Relaxed structures from a DFT study of the Ni vacancy on Si-terminated MnP-type NiSi(011)

They can include metastable forms and reference structures, such as a clean host or a free molecule. Learned potentials proposed many of the starting structures, and made any amorphous part.

A slab (Ni47Si56), relaxed in r2SCAN with the first 40 atoms held:
103
Lattice="10.2218 -6.4968 0 10.2218 6.4968 0 0 0 24" pbc="T T F"
Si 11.136 -5.131 6.5
Si 6.753 -1.883 6.5
Si 11.863 -1.883 6.5
Si 16.974 -1.883 6.5
Si 6.025 1.366 6.5
Si 11.136 1.366 6.5
Si 16.246 1.366 6.5
Si 11.864 4.614 6.5
Si 9.308 -3.475 7.456
Si 14.419 -3.475 7.456
Si 3.469 -0.227 7.456
Si 8.58 -0.227 7.456
Si 13.691 -0.227 7.456
Si 18.802 -0.227 7.456
Si 9.308 3.022 7.456
Si 14.419 3.022 7.456
Ni 7.627 -4.775 8.236
Ni 12.738 -4.775 8.236
Ni 5.15 -1.527 8.236
Ni 10.261 -1.527 8.236
Ni 15.372 -1.527 8.236
Ni 7.627 1.722 8.236
Ni 12.738 1.722 8.236
Ni 10.261 4.97 8.236
Ni 10.183 -5.358 8.587
Ni 7.706 -2.11 8.587
Ni 12.816 -2.11 8.587
Ni 5.072 1.138 8.587
Ni 10.183 1.138 8.587
Ni 15.293 1.138 8.587
Ni 7.706 4.387 8.587
Ni 12.816 4.387 8.587
Si 6.025 -3.41 9.367
Si 11.136 -3.41 9.367
Si 1.642 -0.162 9.367
Si 6.753 -0.162 9.367
Si 11.863 -0.162 9.367
Si 16.974 -0.162 9.367
Si 6.025 3.087 9.367
Si 11.136 3.087 9.367
Si 8.622 -5.1 10.35
Si 4.18 -1.839 10.329
Si 9.316 -1.799 10.327
Si 14.41 -1.829 10.342
Si 3.479 1.439 10.332
Si 8.6 1.443 10.341
Si 13.689 1.426 10.331
Si 9.331 4.696 10.366
Ni 7.633 -3.158 11.033
Ni 12.728 -3.114 11.143
Ni 5.165 0.094 11.062
Ni 15.36 0.108 11.108
Ni 7.638 3.362 11.142
Ni 12.737 3.354 11.136
Ni 10.288 -6.367 11.207
Ni 10.253 0.122 11.162
Ni 7.721 -0.455 11.436
Ni 12.815 -0.452 11.439
Ni 17.947 -0.464 11.448
Ni 15.278 2.775 11.43
Ni 10.172 -3.679 11.473
Ni 2.62 -0.45 11.457
Ni 5.049 2.788 11.469
Ni 10.176 2.802 11.482
Si 11.917 -4.937 12.219
Si 6.122 -1.83 12.209
Si 16.264 -1.774 12.206
Si 6.701 1.466 12.228
Si 11.834 1.475 12.236
Si 16.923 1.451 12.205
Si 11.163 -1.755 12.256
Si 11.212 4.704 12.267
Si 8.448 -3.421 13.143
Si 4.327 -0.362 13.13
Si 13.637 -3.506 13.346
Si 9.244 -0.286 13.298
Si 19.39 -0.301 13.336
Si 14.414 -0.236 13.252
Si 8.568 2.934 13.298
Si 13.743 2.961 13.263
Ni 1.051 0.117 13.724
Ni 12.758 -1.539 13.893
Ni 2.639 -1.591 13.981
Ni 7.558 -1.559 14.044
Ni 17.752 -1.609 13.984
Ni 5.121 1.636 14.007
Ni 10.285 1.618 14.012
Ni 15.42 1.672 13.987
Ni 10.154 4.248 14.142
Ni 10.139 -2.304 14.15
Ni 5.137 -2.219 14.204
Ni 15.314 -2.209 14.183
Ni 7.61 1.016 14.229
Ni 12.775 1.059 14.22
Ni 17.873 1.092 14.221
Si 10.011 -4.648 14.462
Si 2.955 0.9 14.658
Si 11.139 -0.397 14.874
Si 11.873 3.051 14.883
Si 6.793 -3.494 15.049
Si 16.177 -0.264 14.999
Si 6.755 2.973 14.992
Si 5.929 -0.28 15.083

A slab (Ni47Si56), relaxed in r2SCAN with the first 40 atoms held:
103
Lattice="10.2218 -6.4968 0 10.2218 6.4968 0 0 0 24" pbc="T T F"
Si 11.136 -5.131 6.5
Si 6.753 -1.883 6.5
Si 11.863 -1.883 6.5
Si 16.974 -1.883 6.5
Si 6.025 1.366 6.5
Si 11.136 1.366 6.5
Si 16.246 1.366 6.5
Si 11.864 4.614 6.5
Si 9.308 -3.475 7.456
Si 14.419 -3.475 7.456
Si 3.469 -0.227 7.456
Si 8.58 -0.227 7.456
Si 13.691 -0.227 7.456
Si 18.802 -0.227 7.456
Si 9.308 3.022 7.456
Si 14.419 3.022 7.456
Ni 7.627 -4.775 8.236
Ni 12.738 -4.775 8.236
Ni 5.15 -1.527 8.236
Ni 10.261 -1.527 8.236
Ni 15.372 -1.527 8.236
Ni 7.627 1.722 8.236
Ni 12.738 1.722 8.236
Ni 10.261 4.97 8.236
Ni 10.183 -5.358 8.587
Ni 7.706 -2.11 8.587
Ni 12.816 -2.11 8.587
Ni 5.072 1.138 8.587
Ni 10.183 1.138 8.587
Ni 15.293 1.138 8.587
Ni 7.706 4.387 8.587
Ni 12.816 4.387 8.587
Si 6.025 -3.41 9.367
Si 11.136 -3.41 9.367
Si 1.642 -0.162 9.367
Si 6.753 -0.162 9.367
Si 11.863 -0.162 9.367
Si 16.974 -0.162 9.367
Si 6.025 3.087 9.367
Si 11.136 3.087 9.367
Si 4.182 -1.84 10.336
Si 9.306 -1.804 10.34
Si 14.405 -1.815 10.333
Si 3.43 1.405 10.342
Si 8.577 1.403 10.345
Si 13.721 1.426 10.342
Si 9.282 4.641 10.327
Si 8.593 -5.04 10.361
Ni 10.242 -6.42 11.077
Ni 12.708 -3.136 11.088
Ni 5.116 0.105 11.117
Ni 15.399 0.102 11.137
Ni 7.616 3.326 11.136
Ni 12.746 3.353 11.147
Ni 7.66 -3.12 11.229
Ni 10.25 0.109 11.181
Ni 10.178 -3.669 11.434
Ni 7.686 -0.466 11.434
Ni 17.94 -0.477 11.442
Ni 5.041 2.757 11.393
Ni 10.167 2.755 11.439
Ni 2.587 -0.473 11.464
Ni 12.844 -0.454 11.462
Ni 15.328 2.758 11.455
Si 11.727 -5.112 12.24
Si 5.984 -1.759 12.177
Si 16.262 -1.813 12.217
Si 11.859 1.483 12.208
Si 11.143 4.703 12.199
Si 11.165 -1.702 12.316
Si 6.65 1.444 12.256
Si 17.041 1.464 12.27
Si 13.714 -3.544 13.071
Si 19.577 -0.387 13.226
Si 8.562 2.846 13.241
Si 4.114 -0.271 13.308
Si 9.226 -0.349 13.297
Si 14.501 -0.256 13.271
Si 13.756 2.908 13.279
Si 8.89 -3.415 13.433
Ni 11.268 -3.428 13.741
Ni 7.528 -1.62 13.844
Ni 12.697 4.804 13.847
Ni 17.819 -1.656 13.903
Ni 10.285 1.555 13.922
Ni 12.897 -1.593 13.99
Ni 15.495 1.642 13.99
Ni 5.093 1.659 14.099
Ni 10.138 4.144 14.067
Ni 5.104 -2.249 14.181
Ni 7.591 0.973 14.223
Ni 12.803 0.985 14.171
Ni 2.521 1.121 14.233
Ni 15.326 -2.25 14.287
Ni 18.05 1.018 14.268
Si 10.271 -5.218 14.632
Si 11.147 -0.516 14.723
Si 11.841 2.955 14.848
Si 6.878 -3.508 14.879
Si 5.937 -0.335 14.999
Si 16.32 -0.308 14.976
Si 6.829 2.956 15.005
Si 13.408 -3.43 15.412

A slab (Ni47Si56), relaxed in r2SCAN with the first 40 atoms held:
103
Lattice="10.2218 -6.4968 0 10.2218 6.4968 0 0 0 24" pbc="T T F"
Si 11.136 -5.131 6.5
Si 6.753 -1.883 6.5
Si 11.863 -1.883 6.5
Si 16.974 -1.883 6.5
Si 6.025 1.366 6.5
Si 11.136 1.366 6.5
Si 16.246 1.366 6.5
Si 11.864 4.614 6.5
Si 9.308 -3.475 7.456
Si 14.419 -3.475 7.456
Si 3.469 -0.227 7.456
Si 8.58 -0.227 7.456
Si 13.691 -0.227 7.456
Si 18.802 -0.227 7.456
Si 9.308 3.022 7.456
Si 14.419 3.022 7.456
Ni 7.627 -4.775 8.236
Ni 12.738 -4.775 8.236
Ni 5.15 -1.527 8.236
Ni 10.261 -1.527 8.236
Ni 15.372 -1.527 8.236
Ni 7.627 1.722 8.236
Ni 12.738 1.722 8.236
Ni 10.261 4.97 8.236
Ni 10.183 -5.358 8.587
Ni 7.706 -2.11 8.587
Ni 12.816 -2.11 8.587
Ni 5.072 1.138 8.587
Ni 10.183 1.138 8.587
Ni 15.293 1.138 8.587
Ni 7.706 4.387 8.587
Ni 12.816 4.387 8.587
Si 6.025 -3.41 9.367
Si 11.136 -3.41 9.367
Si 1.642 -0.162 9.367
Si 6.753 -0.162 9.367
Si 11.863 -0.162 9.367
Si 16.974 -0.162 9.367
Si 6.025 3.087 9.367
Si 11.136 3.087 9.367
Si 8.593 -5.096 10.335
Si 4.179 -1.825 10.334
Si 9.316 -1.822 10.322
Si 14.403 -1.82 10.349
Si 3.478 1.422 10.344
Si 8.59 1.426 10.342
Si 13.681 1.419 10.347
Si 9.302 4.683 10.344
Ni 7.637 -3.153 11.102
Ni 5.156 0.098 11.127
Ni 12.725 3.36 11.14
Ni 10.248 -6.387 11.179
Ni 12.743 -3.143 11.168
Ni 10.25 0.084 11.16
Ni 15.353 0.122 11.155
Ni 7.639 3.366 11.15
Ni 10.203 -3.732 11.37
Ni 2.594 -0.49 11.45
Ni 7.726 -0.476 11.449
Ni 5.056 2.772 11.441
Ni 10.177 2.775 11.438
Ni 15.263 2.795 11.427
Ni 12.809 -0.472 11.451
Ni 17.921 -0.452 11.462
Si 11.851 -5.048 12.182
Si 6.055 -1.782 12.203
Si 16.23 -1.776 12.184
Si 6.724 1.47 12.21
Si 11.843 1.46 12.214
Si 16.938 1.491 12.194
Si 11.161 -1.819 12.277
Si 11.134 4.713 12.251
Si 8.766 -3.469 13.103
Si 4.198 -0.383 13.267
Si 9.307 -0.32 13.298
Si 19.413 -0.187 13.307
Si 8.65 2.951 13.27
Si 13.708 2.996 13.281
Si 13.621 -3.603 13.37
Si 14.472 -0.308 13.375
Ni 17.781 -1.662 13.879
Ni 12.733 -1.598 13.927
Ni 5.178 1.575 13.942
Ni 15.446 1.661 13.868
Ni 7.638 -1.65 13.959
Ni 10.306 1.624 13.973
Ni 12.651 4.906 14.009
Ni 15.276 -2.333 14.075
Ni 2.583 0.94 14.125
Ni 5.196 -2.296 14.211
Ni 7.684 1.002 14.182
Ni 12.793 1.032 14.193
Ni 10.227 -2.272 14.312
Ni 10.181 4.365 14.257
Si 17.271 0.41 14.569
Ni 9.099 -4.887 14.793
Si 6.981 -3.708 14.818
Si 11.327 -4.103 14.918
Si 6.024 -0.329 14.914
Si 6.743 2.964 14.869
Si 11.866 2.986 14.93
Si 11.174 -0.331 14.953
Si 0.749 -0.027 14.998

A slab (Ni47Si56), relaxed in r2SCAN with the first 40 atoms held:
103
Lattice="10.2218 -6.4968 0 10.2218 6.4968 0 0 0 24" pbc="T T F"
Si 11.136 -5.131 6.5
Si 6.753 -1.883 6.5
Si 11.863 -1.883 6.5
Si 16.974 -1.883 6.5
Si 6.025 1.366 6.5
Si 11.136 1.366 6.5
Si 16.246 1.366 6.5
Si 11.864 4.614 6.5
Si 9.308 -3.475 7.456
Si 14.419 -3.475 7.456
Si 3.469 -0.227 7.456
Si 8.58 -0.227 7.456
Si 13.691 -0.227 7.456
Si 18.802 -0.227 7.456
Si 9.308 3.022 7.456
Si 14.419 3.022 7.456
Ni 7.627 -4.775 8.236
Ni 12.738 -4.775 8.236
Ni 5.15 -1.527 8.236
Ni 10.261 -1.527 8.236
Ni 15.372 -1.527 8.236
Ni 7.627 1.722 8.236
Ni 12.738 1.722 8.236
Ni 10.261 4.97 8.236
Ni 10.183 -5.358 8.587
Ni 7.706 -2.11 8.587
Ni 12.816 -2.11 8.587
Ni 5.072 1.138 8.587
Ni 10.183 1.138 8.587
Ni 15.293 1.138 8.587
Ni 7.706 4.387 8.587
Ni 12.816 4.387 8.587
Si 6.025 -3.41 9.367
Si 11.136 -3.41 9.367
Si 1.642 -0.162 9.367
Si 6.753 -0.162 9.367
Si 11.863 -0.162 9.367
Si 16.974 -0.162 9.367
Si 6.025 3.087 9.367
Si 11.136 3.087 9.367
Si 8.599 -5.061 10.336
Si 4.173 -1.852 10.311
Si 9.294 -1.818 10.339
Si 14.412 -1.799 10.343
Si 3.462 1.442 10.325
Si 8.574 1.43 10.349
Si 13.694 1.418 10.345
Si 9.292 4.671 10.351
Ni 5.155 0.11 11.024
Ni 10.257 -6.393 11.136
Ni 7.637 -3.12 11.129
Ni 12.745 -3.138 11.138
Ni 10.26 0.114 11.102
Ni 12.731 3.349 11.136
Ni 15.375 0.125 11.176
Ni 7.627 3.349 11.174
Ni 2.588 -0.47 11.405
Ni 10.176 2.782 11.45
Ni 15.283 2.783 11.441
Ni 10.167 -3.691 11.468
Ni 7.715 -0.453 11.524
Ni 12.816 -0.463 11.454
Ni 17.939 -0.45 11.464
Ni 5.054 2.796 11.454
Si 6.01 -1.785 12.143
Si 11.839 -5.037 12.244
Si 11.153 -1.778 12.219
Si 16.278 -1.773 12.235
Si 11.83 1.473 12.248
Si 16.992 1.525 12.206
Si 6.652 1.464 12.269
Si 11.19 4.712 12.25
Si 4.166 -0.196 13.038
Si 9.372 -0.211 13.244
Si 13.694 -3.497 13.275
Si 14.366 -0.294 13.285
Si 19.548 -0.332 13.26
Si 8.632 2.932 13.304
Si 13.759 3.008 13.281
Si 8.498 -3.51 13.367
Ni 15.412 1.604 13.814
Ni 10.288 -4.827 13.948
Ni 17.831 -1.657 13.989
Ni 12.688 -1.586 13.986
Ni 2.553 -1.54 14.041
Ni 10.332 1.681 14.036
Ni 17.973 0.968 14.087
Ni 5.073 1.648 14.057
Ni 10.18 -2.208 14.186
Ni 15.335 -2.208 14.221
Ni 5.09 -1.991 14.167
Si 7.4 -1.43 14.182
Ni 7.671 0.936 14.153
Ni 12.788 1.042 14.229
Ni 10.263 4.28 14.24
Ni 2.58 1.041 14.312
Si 16.267 -0.213 14.858
Si 6.758 2.863 14.911
Si 11.857 -3.51 14.977
Si 11.108 -0.277 15.034
Si 0.839 -0.238 15.034
Si 11.96 3.004 14.987
Si 4.356 -0.175 15.401

A slab (Ni47Si56), relaxed in r2SCAN with the first 40 atoms held:
103
Lattice="10.2218 -6.4968 0 10.2218 6.4968 0 0 0 24" pbc="T T F"
Si 11.136 -5.131 6.5
Si 6.753 -1.883 6.5
Si 11.863 -1.883 6.5
Si 16.974 -1.883 6.5
Si 6.025 1.366 6.5
Si 11.136 1.366 6.5
Si 16.246 1.366 6.5
Si 11.864 4.614 6.5
Si 9.308 -3.475 7.456
Si 14.419 -3.475 7.456
Si 3.469 -0.227 7.456
Si 8.58 -0.227 7.456
Si 13.691 -0.227 7.456
Si 18.802 -0.227 7.456
Si 9.308 3.022 7.456
Si 14.419 3.022 7.456
Ni 7.627 -4.775 8.236
Ni 12.738 -4.775 8.236
Ni 5.15 -1.527 8.236
Ni 10.261 -1.527 8.236
Ni 15.372 -1.527 8.236
Ni 7.627 1.722 8.236
Ni 12.738 1.722 8.236
Ni 10.261 4.97 8.236
Ni 10.183 -5.358 8.587
Ni 7.706 -2.11 8.587
Ni 12.816 -2.11 8.587
Ni 5.072 1.138 8.587
Ni 10.183 1.138 8.587
Ni 15.293 1.138 8.587
Ni 7.706 4.387 8.587
Ni 12.816 4.387 8.587
Si 6.025 -3.41 9.367
Si 11.136 -3.41 9.367
Si 1.642 -0.162 9.367
Si 6.753 -0.162 9.367
Si 11.863 -0.162 9.367
Si 16.974 -0.162 9.367
Si 6.025 3.087 9.367
Si 11.136 3.087 9.367
Si 4.189 -1.83 10.325
Si 9.306 -1.815 10.326
Si 8.578 1.415 10.337
Si 13.713 1.414 10.33
Si 9.295 4.66 10.325
Si 8.6 -5.057 10.352
Si 14.386 -1.849 10.362
Si 3.434 1.468 10.368
Ni 10.253 -6.415 11.125
Ni 5.118 0.116 11.116
Ni 10.245 0.11 11.146
Ni 15.398 0.107 11.1
Ni 7.634 3.347 11.132
Ni 12.752 3.344 11.111
Ni 7.637 -3.129 11.17
Ni 12.709 -3.126 11.279
Ni 10.164 -3.687 11.41
Ni 2.597 -0.489 11.432
Ni 7.692 -0.465 11.427
Ni 12.819 -0.459 11.43
Ni 17.96 -0.46 11.448
Ni 10.172 2.762 11.442
Ni 15.313 2.766 11.442
Ni 5.028 2.784 11.471
Si 11.775 -5.099 12.216
Si 5.999 -1.767 12.168
Si 16.288 -1.783 12.168
Si 6.692 1.464 12.212
Si 11.854 1.475 12.191
Si 17.003 1.472 12.245
Si 11.169 4.689 12.194
Si 11.096 -1.71 12.312
Si 14.502 -0.256 13.221
Si 8.831 -3.405 13.329
Si 4.146 -0.301 13.256
Si 9.232 -0.341 13.267
Si 19.583 -0.333 13.291
Si 8.597 2.875 13.25
Si 13.727 2.909 13.255
Si 13.598 -3.625 13.534
Ni 11.202 -3.517 13.736
Ni 12.849 -1.568 13.769
Ni 7.525 -1.607 13.858
Ni 17.841 -1.648 13.899
Ni 10.298 1.557 13.938
Ni 12.714 4.82 13.95
Ni 5.169 1.623 13.974
Ni 15.458 1.641 13.983
Ni 15.352 -2.265 14.127
Ni 12.809 0.974 14.143
Ni 5.09 -2.251 14.167
Ni 2.484 0.881 14.18
Ni 7.632 0.977 14.188
Ni 17.967 1.021 14.236
Ni 10.215 4.159 14.152
Si 11.169 -0.554 14.692
Si 9.976 -5.031 14.892
Si 6.859 -3.506 14.864
Si 16.268 -0.339 14.949
Si 6.788 2.946 14.941
Si 11.897 2.88 14.938
Si 5.945 -0.314 14.966
Si 0.933 -0.516 15.12

A slab (Ni47Si56), relaxed in r2SCAN with the first 40 atoms held:
103
Lattice="10.2218 -6.4968 0 10.2218 6.4968 0 0 0 24" pbc="T T F"
Si 11.136 -5.131 6.5
Si 6.753 -1.883 6.5
Si 11.863 -1.883 6.5
Si 16.974 -1.883 6.5
Si 6.025 1.366 6.5
Si 11.136 1.366 6.5
Si 16.246 1.366 6.5
Si 11.864 4.614 6.5
Si 9.308 -3.475 7.456
Si 14.419 -3.475 7.456
Si 3.469 -0.227 7.456
Si 8.58 -0.227 7.456
Si 13.691 -0.227 7.456
Si 18.802 -0.227 7.456
Si 9.308 3.022 7.456
Si 14.419 3.022 7.456
Ni 7.627 -4.775 8.236
Ni 12.738 -4.775 8.236
Ni 5.15 -1.527 8.236
Ni 10.261 -1.527 8.236
Ni 15.372 -1.527 8.236
Ni 7.627 1.722 8.236
Ni 12.738 1.722 8.236
Ni 10.261 4.97 8.236
Ni 10.183 -5.358 8.587
Ni 7.706 -2.11 8.587
Ni 12.816 -2.11 8.587
Ni 5.072 1.138 8.587
Ni 10.183 1.138 8.587
Ni 15.293 1.138 8.587
Ni 7.706 4.387 8.587
Ni 12.816 4.387 8.587
Si 6.025 -3.41 9.367
Si 11.136 -3.41 9.367
Si 1.642 -0.162 9.367
Si 6.753 -0.162 9.367
Si 11.863 -0.162 9.367
Si 16.974 -0.162 9.367
Si 6.025 3.087 9.367
Si 11.136 3.087 9.367
Si 8.584 -5.065 10.346
Si 4.188 -1.826 10.327
Si 9.303 -1.85 10.338
Si 8.588 1.416 10.337
Si 13.694 1.427 10.332
Si 9.304 4.653 10.329
Si 14.379 -1.862 10.351
Si 3.449 1.45 10.365
Ni 10.247 -6.416 11.122
Ni 5.144 0.105 11.114
Ni 10.256 0.081 11.132
Ni 15.364 0.091 11.076
Ni 7.631 3.347 11.118
Ni 12.748 3.36 11.139
Ni 7.647 -3.151 11.223
Ni 12.705 -3.133 11.233
Ni 10.173 -3.727 11.399
Ni 7.722 -0.473 11.433
Ni 12.814 -0.462 11.427
Ni 17.934 -0.48 11.426
Ni 10.178 2.768 11.437
Ni 15.297 2.778 11.435
Ni 2.608 -0.485 11.45
Ni 5.027 2.787 11.471
Si 11.79 -5.108 12.199
Si 6.049 -1.777 12.19
Si 16.269 -1.786 12.182
Si 16.907 1.427 12.218
Si 6.709 1.475 12.202
Si 11.848 1.473 12.208
Si 11.156 4.707 12.216
Si 11.135 -1.727 12.343
Si 9.278 -0.208 13.232
Si 14.442 -0.244 13.208
Si 8.613 2.987 13.25
Si 8.815 -3.773 13.299
Si 4.247 -0.336 13.255
Si 19.496 -0.232 13.272
Si 13.738 2.97 13.265
Si 13.593 -3.542 13.506
Ni 11.199 -3.518 13.706
Ni 7.683 -1.673 13.901
Ni 17.807 -1.6 13.925
Ni 12.778 -1.497 13.9
Ni 12.73 4.879 13.943
Ni 5.183 1.641 13.95
Ni 10.29 1.679 13.972
Ni 15.398 1.651 14
Ni 15.327 -2.238 14.146
Ni 2.652 0.929 14.084
Ni 5.177 -2.259 14.192
Ni 7.658 1.034 14.183
Ni 17.841 0.951 14.173
Ni 12.818 1.061 14.196
Ni 10.222 4.297 14.205
Si 9.814 -2.119 14.818
Si 0.913 -0.148 14.77
Si 6.874 -3.578 14.918
Si 11.178 -0.253 14.899
Si 6.777 2.973 14.918
Si 11.9 2.989 14.929
Si 6.033 -0.31 14.961
Si 16.166 -0.328 14.988

A slab (Ni47Si56), relaxed in r2SCAN with the first 40 atoms held:
103
Lattice="10.2218 -6.4968 0 10.2218 6.4968 0 0 0 24" pbc="T T F"
Si 11.136 -5.131 6.5
Si 6.753 -1.883 6.5
Si 11.863 -1.883 6.5
Si 16.974 -1.883 6.5
Si 6.025 1.366 6.5
Si 11.136 1.366 6.5
Si 16.246 1.366 6.5
Si 11.864 4.614 6.5
Si 9.308 -3.475 7.456
Si 14.419 -3.475 7.456
Si 3.469 -0.227 7.456
Si 8.58 -0.227 7.456
Si 13.691 -0.227 7.456
Si 18.802 -0.227 7.456
Si 9.308 3.022 7.456
Si 14.419 3.022 7.456
Ni 7.627 -4.775 8.236
Ni 12.738 -4.775 8.236
Ni 5.15 -1.527 8.236
Ni 10.261 -1.527 8.236
Ni 15.372 -1.527 8.236
Ni 7.627 1.722 8.236
Ni 12.738 1.722 8.236
Ni 10.261 4.97 8.236
Ni 10.183 -5.358 8.587
Ni 7.706 -2.11 8.587
Ni 12.816 -2.11 8.587
Ni 5.072 1.138 8.587
Ni 10.183 1.138 8.587
Ni 15.293 1.138 8.587
Ni 7.706 4.387 8.587
Ni 12.816 4.387 8.587
Si 6.025 -3.41 9.367
Si 11.136 -3.41 9.367
Si 1.642 -0.162 9.367
Si 6.753 -0.162 9.367
Si 11.863 -0.162 9.367
Si 16.974 -0.162 9.367
Si 6.025 3.087 9.367
Si 11.136 3.087 9.367
Si 4.177 -1.832 10.335
Si 9.315 -1.831 10.343
Si 14.413 -1.829 10.326
Si 3.46 1.385 10.335
Si 8.59 1.415 10.348
Si 13.697 1.427 10.335
Si 9.299 4.686 10.344
Si 8.602 -5.07 10.351
Ni 12.731 -3.16 11.044
Ni 7.634 -3.143 11.136
Ni 5.154 0.096 11.109
Ni 10.271 0.094 11.143
Ni 15.361 0.092 11.133
Ni 7.639 3.354 11.143
Ni 12.731 3.357 11.145
Ni 10.256 -6.383 11.175
Ni 7.723 -0.467 11.444
Ni 12.834 -0.466 11.45
Ni 5.069 2.758 11.403
Ni 10.178 2.777 11.441
Ni 15.274 2.777 11.437
Ni 10.188 -3.705 11.486
Ni 2.597 -0.462 11.457
Ni 17.922 -0.469 11.452
Si 6.058 -1.79 12.197
Si 11.23 -1.807 12.245
Si 16.254 -1.808 12.242
Si 6.72 1.465 12.234
Si 11.832 1.465 12.232
Si 16.933 1.472 12.207
Si 11.149 4.715 12.224
Si 11.756 -5.057 12.345
Si 13.693 -3.536 13.052
Si 4.235 -0.29 13.245
Si 8.661 -3.646 13.266
Si 9.286 -0.277 13.27
Si 14.395 -0.281 13.266
Si 19.503 -0.185 13.322
Si 8.629 2.983 13.273
Si 13.719 2.96 13.268
Ni 2.519 -1.59 13.932
Ni 7.607 -1.63 13.912
Ni 17.806 -1.587 13.947
Ni 12.79 -1.637 14.034
Ni 10.297 1.637 13.997
Ni 15.381 1.639 13.982
Ni 5.179 1.678 14.021
Ni 10.184 -2.198 14.112
Ni 5.127 -2.229 14.191
Ni 7.672 1.04 14.212
Ni 12.784 1.036 14.211
Ni 17.824 0.993 14.183
Ni 2.721 1.081 14.203
Ni 10.234 4.307 14.215
Ni 15.279 -2.252 14.298
Si 0.961 -0.101 14.718
Si 6.817 -3.538 14.923
Si 11.153 -0.356 14.925
Si 11.902 2.995 14.947
Si 6.02 -0.289 14.962
Si 16.183 -0.311 14.99
Si 6.832 2.998 14.995
Si 13.488 -3.472 15.393
